Relaxed point defects in HgCd3Li4S6 (P42cm)

Each is one defect in a periodic cell, named by the atoms that it adds and removes. Nearby atoms may have rearranged, and its site needn't be the most stable one. Unless it was free, the lattice is the bulk crystal's, which may come from another functional.

Cd in place of one S atom (Cd25Hg8Li32S47, charge +1, atomic moments summing to 0.6 μB), relaxed in r2SCAN+rVV10:
112
Lattice="11.5895 0 0 0 11.5895 0 0 0 17.5058" pbc="T T T"
Hg 5.799 5.795 0.003
S 10.119 4.368 1.427
S 4.387 10.1 1.41
S 7.238 1.469 1.499
S 4.277 4.278 1.466
S 1.47 7.232 1.497
S 7.289 7.279 1.458
S 10.213 10.213 1.515
Cd 0.29 0.287 2.644
Cd 11.439 8.499 2.921
Cd 8.509 11.446 2.932
Cd 5.78 2.908 2.96
Cd 11.534 3.101 2.986
Cd 2.908 5.779 2.961
Cd 8.645 5.773 2.96
Cd 5.787 8.632 2.956
Cd 3.154 11.474 3.021
S 10.144 1.361 4.474
S 4.334 1.456 4.537
S 1.453 4.339 4.535
S 7.223 4.326 4.521
S 4.321 7.232 4.518
S 1.363 10.157 4.457
S 10.104 7.159 4.575
S 7.152 10.107 4.571
Li 8.682 2.86 5.649
Li 2.878 2.885 5.696
Li 5.777 5.784 5.704
Li 8.636 8.643 5.66
Li 2.855 8.687 5.652
Li 5.758 -0.001 5.76
Li 11.583 5.757 5.756
Li 11.559 11.564 5.859
Li 2.872 0.026 6.081
Li 0.011 2.874 6.065
Li 5.814 2.911 6.074
Li 8.657 5.746 6.081
Li 2.906 5.813 6.069
Li 11.497 8.62 6.066
Li 5.742 8.664 6.079
Li 8.629 11.508 6.062
S 1.433 1.444 7.202
S 7.247 1.433 7.161
S 4.319 4.321 7.166
S 10.126 4.295 7.163
S 1.432 7.249 7.158
S 7.222 7.228 7.174
S 4.29 10.13 7.163
S 10.109 10.109 7.184
Cd 2.891 2.895 8.749
Cd 8.677 2.874 8.726
Cd 2.872 8.676 8.727
Cd 8.66 8.661 8.735
Hg 5.773 5.771 8.8
Hg 11.562 5.778 8.803
Hg 5.779 11.566 8.805
Hg 11.558 11.559 8.848
S 4.328 1.459 10.243
S 10.104 1.464 10.248
S 1.457 4.331 10.245
S 7.258 4.318 10.226
S 4.318 7.258 10.225
S 10.113 7.257 10.243
S 1.463 10.105 10.248
S 7.258 10.115 10.243
Cd 5.808 2.886 11.718
Cd 11.581 2.891 11.724
Cd 2.887 5.809 11.718
Cd 8.671 5.787 11.717
Cd 5.789 8.671 11.715
Cd 11.575 8.689 11.735
Cd 2.891 11.58 11.722
Cd 8.69 11.575 11.735
S 4.368 4.367 13.247
S 1.424 1.422 13.264
S 7.271 1.461 13.271
S 10.147 4.371 13.256
S 7.226 7.226 13.273
S 1.46 7.269 13.272
S 4.373 10.146 13.254
S 10.163 10.163 13.278
Li 2.898 2.899 14.296
Li 8.693 8.694 14.342
Li 8.767 2.869 14.413
Li 11.58 5.837 14.391
Li 2.872 8.764 14.409
Li 5.839 11.579 14.388
Li 0 0.001 14.535
Li 5.792 5.79 14.462
Li 8.752 0.004 14.839
Li 5.837 2.912 14.754
Li 11.577 2.917 14.77
Li 2.912 5.834 14.756
Li 8.684 5.787 14.808
Li 0.003 8.75 14.836
Li 5.788 8.684 14.808
Li 2.919 11.574 14.766
S 4.377 1.466 15.865
S 1.468 4.374 15.868
S 10.127 7.274 15.922
S 7.276 10.126 15.922
S 10.191 1.467 15.96
S 7.257 4.326 15.957
S 4.33 7.252 15.956
S 1.469 10.186 15.957
Hg 5.839 0.053 17.432
Cd 2.914 2.911 17.384
Hg 0.04 5.829 17.436
Hg 0.938 0.924 17.462
Cd 8.714 2.838 17.456
Cd 2.835 8.703 17.45
Cd 8.76 8.759 17.479

Cd in place of one S atom (Cd25Hg8Li32S47, charge +3, atomic moments summing to 0.5 μB), relaxed in r2SCAN+rVV10:
112
Lattice="11.5895 0 0 0 11.5895 0 0 0 17.5058" pbc="T T T"
Hg 5.795 5.806 0.024
Hg 11.576 5.816 -0.001
Hg 11.56 11.536 0.013
S 1.483 1.428 1.432
S 7.229 1.45 1.472
S 4.357 4.322 1.522
S 10.1 4.354 1.452
S 7.266 7.24 1.518
S 1.464 7.255 1.477
S 4.348 10.101 1.482
S 10.127 10.092 1.524
Cd 0.011 2.895 2.794
Cd 2.922 5.83 2.918
Cd 2.915 11.582 2.892
Cd 8.639 11.565 2.904
Cd 5.836 2.893 2.963
Cd 8.701 5.777 2.968
Cd 0.006 8.64 2.954
Cd 5.8 8.685 2.953
S 10.137 1.462 4.449
S 4.333 1.421 4.534
S 1.419 4.349 4.474
S 4.362 7.234 4.531
S 7.227 10.15 4.53
S 1.466 10.155 4.524
S 7.294 4.31 4.56
S 10.202 7.166 4.562
Li 3.177 3.199 5.338
Li 11.291 11.317 5.342
Li 8.649 8.601 5.499
Li 11.487 2.978 5.627
Li 5.876 5.827 5.613
Li 2.944 8.729 5.605
Li 8.681 2.808 5.671
Li 0.09 5.793 5.744
Li 5.78 11.584 5.688
Li 2.908 11.579 5.886
Li 5.851 2.887 6.025
Li 8.779 5.706 6.035
Li 2.941 5.859 5.996
Li 0.021 8.64 6.013
Li 8.621 11.568 5.993
Li 5.788 8.711 6.052
S 4.385 4.383 7.1
S 7.309 7.218 7.112
S 10.106 10.112 7.104
S 7.244 1.427 7.175
S 1.507 7.26 7.17
S 4.287 10.194 7.159
S 10.28 4.176 7.293
Cd 0.313 2.555 8.501
Cd 2.943 8.727 8.725
Cd 8.637 8.682 8.688
Cd 8.495 2.876 8.791
Hg 5.873 5.934 8.759
Hg 5.81 11.54 8.769
Hg 0.1 6.18 8.901
Hg 11.406 11.213 8.872
Cd 3.355 3.245 8.982
S 10.128 1.487 10.239
S 1.399 4.307 10.213
S 4.311 7.246 10.223
S 7.261 10.102 10.228
S 4.35 1.414 10.263
S 7.182 4.37 10.263
S 10.036 7.315 10.293
S 1.494 10.112 10.275
Cd 5.78 8.682 11.747
Cd 2.882 0.023 11.799
Cd 5.799 2.875 11.785
Cd 2.939 5.831 11.791
Cd 8.651 5.77 11.783
Cd 11.574 8.697 11.787
Cd 8.638 11.529 11.782
Cd 11.556 2.889 11.896
S 1.431 1.437 13.317
S 7.252 1.438 13.281
S 4.331 4.335 13.267
S 10.126 4.372 13.312
S 1.424 7.212 13.261
S 7.215 7.238 13.278
S 4.344 10.143 13.267
S 10.149 10.165 13.283
Li 2.885 2.899 14.432
Li 8.686 2.898 14.435
Li 2.885 8.681 14.395
Li 8.678 8.697 14.399
Li 11.576 0.002 14.502
Li 5.776 5.787 14.467
Li 11.579 5.798 14.495
Li 5.79 11.581 14.46
Li 5.794 2.888 14.842
Li 2.892 5.787 14.85
Li 5.788 8.681 14.835
Li 11.571 8.696 14.842
Li 11.582 2.896 14.922
Li 8.66 5.815 14.857
Li 2.901 11.571 14.861
Li 8.685 11.585 14.862
S 4.336 1.457 15.929
S 7.233 4.336 15.936
S 4.332 7.243 15.938
S 10.117 7.264 15.935
S 1.453 10.113 15.934
S 7.25 10.115 15.94
S 10.114 1.446 15.967
S 1.467 4.341 15.96
Cd 2.933 2.914 17.492
Cd 8.658 2.897 17.487
Cd 2.9 8.689 17.478
Cd 8.676 8.68 17.501
Hg 5.775 11.571 17.495

Cd in place of one S atom (Cd25Hg8Li32S47, charge -1, atomic moments summing to 0.5 μB), loosely relaxed in r2SCAN+rVV10:
112
Lattice="11.5895 0 0 0 11.5895 0 0 0 17.5058" pbc="T T T"
Hg 5.818 5.849 0.025
S 7.252 1.461 1.485
S 4.31 4.297 1.459
S 10.178 4.341 1.488
S 1.468 7.241 1.481
S 7.31 7.288 1.498
S 4.367 10.159 1.491
S 10.168 10.141 1.586
Cd 0.251 0.17 2.676
Cd 2.946 0.266 2.758
Cd 0.246 2.881 2.764
Cd 2.894 5.779 2.946
Cd 5.793 2.887 2.952
Cd 8.684 5.743 2.965
Cd 11.486 8.473 3.006
Cd 5.767 8.664 2.965
Cd 8.507 11.476 2.99
S 4.367 1.443 4.528
S 1.451 4.329 4.504
S 7.212 4.323 4.53
S 4.335 7.195 4.525
S 10.065 1.294 4.577
S 10.083 7.127 4.622
S 1.292 10.023 4.608
S 7.152 10.076 4.612
Li 8.653 2.833 5.626
Li 2.88 2.865 5.647
Li 2.846 8.627 5.635
Li 11.575 5.709 5.733
Li 5.774 5.763 5.715
Li 8.645 8.633 5.692
Li 5.738 11.558 5.744
Li 11.552 2.806 5.943
Li 2.815 11.531 5.941
Li 11.491 11.478 5.858
Li 5.779 2.879 6.043
Li 2.891 5.757 6.032
Li 8.659 5.722 6.092
Li 11.525 8.62 6.119
Li 5.735 8.65 6.082
Li 8.638 11.515 6.098
S 1.431 1.419 7.144
S 7.207 1.423 7.187
S 10.131 4.245 7.158
S 4.307 4.297 7.177
S 1.438 7.177 7.19
S 7.208 7.202 7.194
S 4.26 10.117 7.156
S 10.067 10.064 7.257
Cd 8.671 2.846 8.718
Cd 2.85 2.853 8.719
Cd 2.849 8.665 8.715
Hg 5.742 5.744 8.794
Hg 11.544 5.73 8.78
Cd 8.618 8.626 8.782
Hg 5.731 11.554 8.776
Hg 11.574 11.571 8.798
S 10.124 1.461 10.246
S 7.262 4.312 10.219
S 4.316 7.263 10.222
S 1.466 10.122 10.241
S 4.288 1.446 10.251
S 1.447 4.294 10.254
S 10.115 7.228 10.253
S 7.22 10.119 10.256
Cd 5.786 2.881 11.693
Cd 2.875 5.799 11.697
Cd 8.662 5.775 11.732
Cd 5.766 8.672 11.74
Cd 11.564 8.706 11.715
Cd 8.698 11.567 11.716
Cd 11.574 2.876 11.766
Cd 2.87 11.576 11.769
S 7.287 1.484 13.229
S 4.401 4.408 13.233
S 1.486 7.309 13.23
S 1.428 1.434 13.309
S 10.161 4.394 13.269
S 7.239 7.243 13.277
S 4.385 10.167 13.277
S 10.179 10.184 13.276
Li 2.921 2.942 14.299
Li 5.847 0.041 14.389
Li 8.771 2.888 14.421
Li 0.038 5.864 14.379
Li 8.712 8.713 14.358
Li 2.862 8.807 14.439
Li 5.812 5.825 14.501
Li 0.004 0.012 14.619
Li 5.895 2.958 14.716
Li 2.954 5.92 14.709
Li 8.731 0.028 14.801
Li 0.01 2.947 14.845
Li 8.712 5.807 14.814
Li 0.032 8.749 14.826
Li 5.799 8.719 14.817
Li 2.922 0.035 14.863
S 4.471 1.517 15.813
S 1.518 4.488 15.793
S 10.117 1.497 15.92
S 10.144 7.295 15.909
S 7.299 10.14 15.91
S 1.48 10.163 15.943
S 7.279 4.366 15.959
S 4.35 7.299 15.966
Cd 2.973 2.975 17.324
Hg 0.998 1.194 17.409
Hg 5.796 0.01 17.458
Cd 8.736 2.879 17.493
Hg 0.013 5.788 17.455
Cd 2.851 8.769 17.499
Cd 8.762 8.756 17.482

One interstitial Li atom (Cd48Hg16Li65S96, charge +1), relaxed in r2SCAN+rVV10:
225
Lattice="11.5895 11.5895 0 -11.5895 11.5895 0 0 0 17.5058" pbc="T T T"
Hg -5.791 5.794 0.026
Hg -0.002 5.797 0.026
Hg 5.797 5.803 0.002
Hg -5.781 11.59 0.018
Hg -0.004 11.588 0.016
Hg 5.8 11.592 0.017
Hg 11.579 11.59 0.019
Hg 0 17.377 0.002
S 1.453 1.481 1.476
S -1.465 4.33 1.498
S 4.33 4.342 1.483
S -4.328 7.262 1.498
S 1.467 7.26 1.495
S 7.258 7.264 1.481
S -7.245 10.11 1.476
S -1.467 10.125 1.496
S 4.328 10.127 1.481
S 10.113 10.126 1.484
S -4.316 13.055 1.484
S 1.468 13.053 1.481
S 7.263 13.056 1.495
S -1.461 15.916 1.481
S 4.33 15.922 1.495
S 1.467 18.839 1.483
Cd -8.69 11.591 2.907
Cd -5.785 14.496 2.939
Cd -2.896 17.385 2.947
Cd -0.006 20.274 2.939
Cd -0.001 2.902 2.982
Cd -2.896 5.796 2.978
Cd 2.892 5.79 2.973
Cd -5.791 8.69 2.983
Cd -0.001 8.691 2.973
Cd 5.791 8.698 2.958
Cd -2.904 11.583 2.975
Cd 2.899 11.591 2.965
Cd 8.7 11.599 2.974
Cd 0.006 14.483 2.959
Cd 5.798 14.49 2.973
Cd 2.905 17.393 2.974
S -1.418 1.431 4.542
S 1.451 4.337 4.539
S -4.352 4.357 4.532
S -1.441 7.235 4.532
S 4.352 7.242 4.514
S -7.244 7.256 4.541
S -10.151 10.15 4.484
S -4.374 10.161 4.543
S 1.44 10.153 4.521
S 7.231 10.156 4.515
S -7.229 13.03 4.484
S -1.435 13.026 4.516
S 4.357 13.029 4.521
S -4.353 15.947 4.505
S 1.444 15.939 4.514
S -1.439 18.824 4.505
Li -2.885 2.897 5.631
Li -2.907 8.695 5.632
Li 2.897 8.699 5.628
Li 8.672 8.676 5.6
Li -8.657 14.486 5.633
Li -2.874 14.505 5.601
Li 2.9 14.484 5.629
Li 2.869 20.289 5.639
Li -5.795 5.806 5.698
Li 0.003 5.786 5.697
Li 5.804 5.811 5.675
Li -5.8 11.62 5.705
Li 0.005 11.59 5.702
Li 5.793 11.592 5.701
Li -0.006 17.37 5.676
Li 0.009 23.151 5.702
Li -8.691 11.59 5.865
Li 2.904 5.806 6.027
Li -0.001 8.695 6.041
Li 5.789 8.699 6.03
Li -2.887 11.595 6.029
Li 2.899 11.59 6.035
Li 8.685 11.586 6.027
Li -5.789 14.504 5.998
Li 0.009 14.483 6.031
Li 5.799 14.486 6.041
Li -2.896 17.385 6.017
Li 2.894 17.375 6.028
Li -0.002 20.266 5.997
Li 0.042 2.862 6.081
Li -2.896 5.795 6.058
Li -5.833 8.73 6.083
S -4.326 13.08 7.146
S -7.229 15.945 7.149
S -1.466 21.69 7.145
S -1.44 4.32 7.177
S -4.351 7.271 7.178
S 1.462 7.252 7.17
S -1.464 10.135 7.175
S 4.336 10.131 7.17
S -7.321 10.193 7.247
S -10.062 12.987 7.245
S 7.263 13.046 7.174
S 1.462 13.05 7.169
S -1.459 15.928 7.151
S 4.336 15.929 7.17
S -4.333 18.842 7.15
S 1.437 18.826 7.15
Cd -2.916 2.917 8.722
Cd 2.896 3.062 8.738
Cd -2.876 8.676 8.722
Cd 2.894 8.698 8.722
Cd 8.673 8.674 8.723
Li -8.691 11.591 8.662
Cd -2.875 14.508 8.724
Cd 2.903 14.484 8.722
Cd 2.898 20.12 8.741
Hg -0.025 5.835 8.754
Hg 5.814 5.824 8.771
Hg -5.557 11.632 8.814
Hg 0.016 11.587 8.762
Hg 5.782 11.597 8.762
Hg 11.352 11.554 8.809
Hg 5.821 17.349 8.755
Hg -0.017 17.359 8.771
S 4.333 7.265 10.231
S 1.466 10.125 10.241
S 7.259 10.126 10.225
S -10.086 10.165 10.172
S -7.3 13.017 10.172
S -1.462 13.055 10.226
S 4.331 13.057 10.241
S -4.344 15.908 10.233
S 1.464 15.916 10.231
S -1.45 18.862 10.233
S -1.501 1.499 10.279
S -4.326 4.331 10.262
S 1.434 4.378 10.264
S -1.468 7.262 10.263
S -4.293 10.093 10.279
S 4.36 18.803 10.265
Cd 0.011 2.911 11.749
Cd -2.897 5.796 11.743
Cd 2.9 5.823 11.733
Cd -5.804 8.681 11.749
Cd 0.007 8.698 11.731
Cd 5.794 8.7 11.718
Cd -2.864 11.597 11.737
Cd 2.899 11.591 11.723
Cd 8.661 11.583 11.737
Cd -5.821 14.468 11.701
Cd 0.003 14.482 11.719
Cd 5.79 14.483 11.731
Cd -2.897 17.385 11.712
Cd 2.896 17.358 11.734
Cd 0.026 20.302 11.702
Cd -8.693 11.59 11.799
S 1.436 1.443 13.296
S -1.442 4.358 13.29
S -4.352 7.233 13.29
S 1.437 7.241 13.284
S 7.235 7.235 13.26
S -7.231 10.148 13.295
S -1.432 10.148 13.284
S 4.356 10.151 13.27
S -4.372 13.024 13.25
S 1.44 13.029 13.269
S 7.228 13.032 13.284
S -7.241 15.93 13.255
S -1.44 15.946 13.26
S 4.359 15.939 13.285
S 1.447 18.839 13.255
S -1.422 21.746 13.251
Li 2.897 2.903 14.407
Li -2.891 8.691 14.399
Li 2.898 8.699 14.392
Li -2.903 14.485 14.373
Li 2.898 14.481 14.393
Li 8.686 14.489 14.399
Li -5.796 17.38 14.443
Li 0.003 17.389 14.444
Li -2.891 20.284 14.374
Li 2.898 20.277 14.407
Li -0.001 5.801 14.468
Li -5.789 11.591 14.475
Li 0.007 11.591 14.464
Li 5.789 11.59 14.464
Li 11.584 11.589 14.475
Li 5.797 17.379 14.468
Li -0.009 2.908 14.822
Li -2.897 5.796 14.817
Li 2.894 5.799 14.798
Li -5.784 8.684 14.821
Li 0.003 8.695 14.811
Li 5.796 8.692 14.792
Li -8.691 11.591 14.844
Li -2.894 11.587 14.798
Li 2.898 11.59 14.8
Li 8.69 11.594 14.799
Li -5.794 14.489 14.792
Li 0 14.488 14.792
Li 5.793 14.486 14.812
Li -2.897 17.385 14.791
Li 2.902 17.382 14.798
Li 0 20.281 14.792
S -4.336 4.335 15.935
S 1.46 4.343 15.928
S -1.457 7.256 15.935
S 4.336 7.254 15.918
S -4.328 10.132 15.927
S 1.462 10.133 15.931
S 7.256 10.13 15.918
S 4.334 13.048 15.932
S 10.125 13.049 15.928
S -7.245 13.056 15.935
S -1.46 13.05 15.917
S -4.335 15.925 15.918
S 1.46 15.926 15.918
S -1.458 18.845 15.919
S 4.336 18.838 15.928
S 1.453 21.714 15.935
Cd -2.898 2.899 17.487
Cd 2.9 2.91 17.479
Cd -2.896 8.693 17.486
Cd 2.897 8.688 17.479
Cd 8.689 8.691 17.468
Cd -2.891 14.49 17.467
Cd 2.899 14.493 17.479
Cd 2.898 20.271 17.479

Cd in place of one Li atom (Cd49Hg16Li63S96, charge +1), relaxed in r2SCAN+rVV10:
224
Lattice="11.5895 11.5895 0 -11.5895 11.5895 0 0 0 17.5058" pbc="T T T"
Hg -5.79 5.798 0.026
Hg -0.003 5.798 0.013
Hg 5.802 5.8 0.012
Hg -5.789 11.585 0.011
Hg -0.002 11.587 0.026
Hg 5.793 11.593 0.027
Hg 11.583 11.581 0.012
Hg 0.005 17.381 0.027
S 1.462 1.461 1.498
S -1.493 4.348 1.477
S 4.334 4.333 1.5
S -4.325 7.263 1.495
S 1.448 7.288 1.477
S 7.259 7.257 1.508
S -7.239 10.096 1.477
S -1.466 10.122 1.495
S 4.327 10.128 1.504
S 10.128 10.126 1.509
S -4.299 13.035 1.477
S 1.465 13.054 1.496
S 7.257 13.058 1.503
S -1.459 15.915 1.503
S 4.333 15.921 1.497
S 1.471 18.845 1.503
Cd -0.082 2.852 2.912
Cd 2.943 5.879 2.913
Cd -8.736 11.506 2.911
Cd -5.708 14.531 2.912
Cd -2.904 5.806 2.987
Cd -5.782 8.684 2.988
Cd -0.009 8.7 2.987
Cd 5.8 8.705 2.973
Cd -2.887 11.579 2.988
Cd 2.895 11.596 2.982
Cd 8.681 11.587 2.973
Cd 0.008 14.483 2.982
Cd 5.791 14.492 2.982
Cd -2.882 17.387 2.973
Cd 2.904 17.379 2.982
Cd -0.001 20.269 2.973
S 1.337 4.458 4.418
S -7.131 12.927 4.421
S -4.357 4.358 4.535
S -7.231 7.231 4.535
S -1.438 7.234 4.542
S 4.364 7.242 4.54
S -4.354 10.151 4.541
S 1.439 10.154 4.534
S 7.232 10.154 4.536
S -1.434 13.027 4.535
S 4.355 13.032 4.534
S 10.144 13.022 4.54
S 1.444 15.943 4.534
S -4.345 15.95 4.54
S -1.433 18.819 4.536
S 1.435 21.731 4.539
Cd 2.899 2.902 5.524
Li 2.899 8.712 5.648
Li 8.695 8.693 5.619
Li -2.877 14.486 5.649
Li 8.676 14.488 5.649
Li 2.9 20.265 5.649
Li -2.895 8.693 5.658
Li 0.005 11.593 5.724
Li 5.79 11.597 5.717
Li 2.9 14.488 5.65
Li -5.784 17.391 5.724
Li 0.009 17.377 5.718
Li 5.794 17.382 5.724
Li -0.004 23.172 5.724
Li -0.028 5.826 5.79
Li -5.761 11.559 5.791
Li 5.796 8.71 6.047
Li 8.677 11.591 6.047
Li -2.877 17.382 6.047
Li 0.004 20.264 6.046
Li -0.072 2.864 6.074
Li -2.907 5.794 6.055
Li 2.937 5.873 6.078
Li -5.793 8.68 6.056
Li 0.003 8.705 6.055
Li -8.716 11.521 6.068
Li -2.882 11.59 6.055
Li 2.899 11.596 6.053
Li -5.72 14.516 6.072
Li 0.008 14.486 6.054
Li 5.791 14.488 6.054
Li 2.9 17.379 6.054
S -1.466 4.344 7.196
S -4.335 7.252 7.192
S 1.453 7.264 7.196
S -7.244 10.122 7.196
S -1.454 10.133 7.193
S 4.339 10.134 7.184
S -10.132 13.044 7.195
S -4.324 13.04 7.196
S 1.462 13.049 7.189
S 7.253 13.048 7.184
S -7.246 15.93 7.196
S -1.454 15.926 7.185
S 4.337 15.924 7.189
S 1.461 18.84 7.184
S -4.324 18.851 7.162
S -1.464 21.712 7.162
Cd -2.895 8.693 8.738
Cd 2.887 8.719 8.738
Cd 8.695 8.693 8.739
Cd -2.872 14.476 8.738
Cd 2.899 14.487 8.74
Cd 8.669 14.5 8.737
Cd 2.91 20.26 8.737
Cd 2.9 2.898 8.788
Hg -5.796 5.794 8.783
Hg -0.014 5.812 8.807
Hg -5.777 11.575 8.807
Hg 0.004 11.594 8.784
Hg 5.787 11.601 8.787
Hg 0.012 17.375 8.787
Hg 5.938 5.939 8.897
Hg 11.451 11.453 8.893
S 7.261 10.125 10.241
S -1.463 18.849 10.241
S -1.479 1.478 10.257
S -4.336 4.336 10.262
S 1.458 4.339 10.263
S -7.254 7.253 10.261
S -1.472 7.269 10.266
S 4.319 7.277 10.258
S -10.112 10.111 10.257
S -4.319 10.116 10.266
S 1.461 10.133 10.262
S -7.249 13.046 10.264
S -1.457 13.051 10.262
S 4.329 13.057 10.256
S -4.313 15.909 10.258
S 1.469 15.917 10.256
Cd 0.001 2.901 11.746
Cd -2.899 5.795 11.741
Cd 2.897 5.796 11.746
Cd -5.794 8.689 11.741
Cd 0.002 8.696 11.741
Cd 5.793 8.707 11.739
Cd -8.688 11.59 11.747
Cd -2.892 11.59 11.742
Cd 2.9 11.593 11.74
Cd 8.68 11.593 11.738
Cd -5.793 14.486 11.747
Cd 0.004 14.488 11.74
Cd 5.793 14.487 11.739
Cd -2.882 17.382 11.739
Cd 2.898 17.382 11.739
Cd 0.005 20.269 11.738
S 1.439 1.439 13.289
S -1.44 4.355 13.289
S 4.357 4.357 13.29
S -4.355 7.234 13.286
S 1.441 7.236 13.289
S 7.235 7.234 13.274
S -7.234 10.149 13.289
S -1.437 10.151 13.287
S 4.357 10.153 13.288
S 10.151 10.151 13.274
S -4.352 13.03 13.289
S 1.444 13.033 13.286
S 7.232 13.028 13.288
S -1.436 15.946 13.288
S 4.353 15.942 13.285
S 1.44 18.821 13.288
Li -2.901 2.9 14.397
Li 2.899 2.897 14.401
Li -8.688 8.687 14.397
Li -2.896 8.692 14.393
Li 2.896 8.697 14.398
Li 8.693 8.692 14.398
Li -2.891 14.484 14.398
Li 2.899 14.487 14.403
Li -0.002 5.797 14.467
Li 5.798 5.797 14.468
Li -5.791 11.587 14.467
Li 0.004 11.592 14.463
Li 5.795 11.591 14.476
Li 11.588 11.587 14.467
Li 0.002 17.383 14.476
Li 5.794 17.382 14.462
Li -0.002 2.9 14.813
Li -2.9 5.798 14.808
Li 2.896 5.798 14.813
Li -5.791 8.689 14.808
Li -0.001 8.696 14.809
Li 5.796 8.694 14.811
Li -8.688 11.587 14.813
Li -2.892 11.587 14.808
Li 2.898 11.596 14.809
Li 8.692 11.59 14.81
Li -5.79 14.485 14.813
Li 0.007 14.486 14.809
Li 5.79 14.488 14.808
Li -2.895 17.385 14.811
Li 2.9 17.379 14.808
Li 0.001 20.281 14.81
S -1.46 1.461 15.941
S -4.34 4.339 15.929
S 1.462 4.334 15.943
S -7.249 7.248 15.929
S -1.461 7.257 15.931
S 4.336 7.256 15.942
S -10.127 10.129 15.941
S -4.331 10.127 15.931
S 1.458 10.137 15.929
S 7.258 10.129 15.944
S -1.451 13.046 15.929
S 4.337 13.049 15.942
S -7.254 13.051 15.943
S -4.332 15.924 15.941
S 1.461 15.925 15.941
S -1.46 18.846 15.943
Cd 2.898 2.897 17.495
Cd -2.896 8.692 17.484
Cd 2.897 8.712 17.479
Cd 8.693 8.692 17.497
Cd -2.877 14.485 17.479
Cd 2.899 14.488 17.493
Cd 8.673 14.489 17.479
Cd 2.901 20.262 17.479
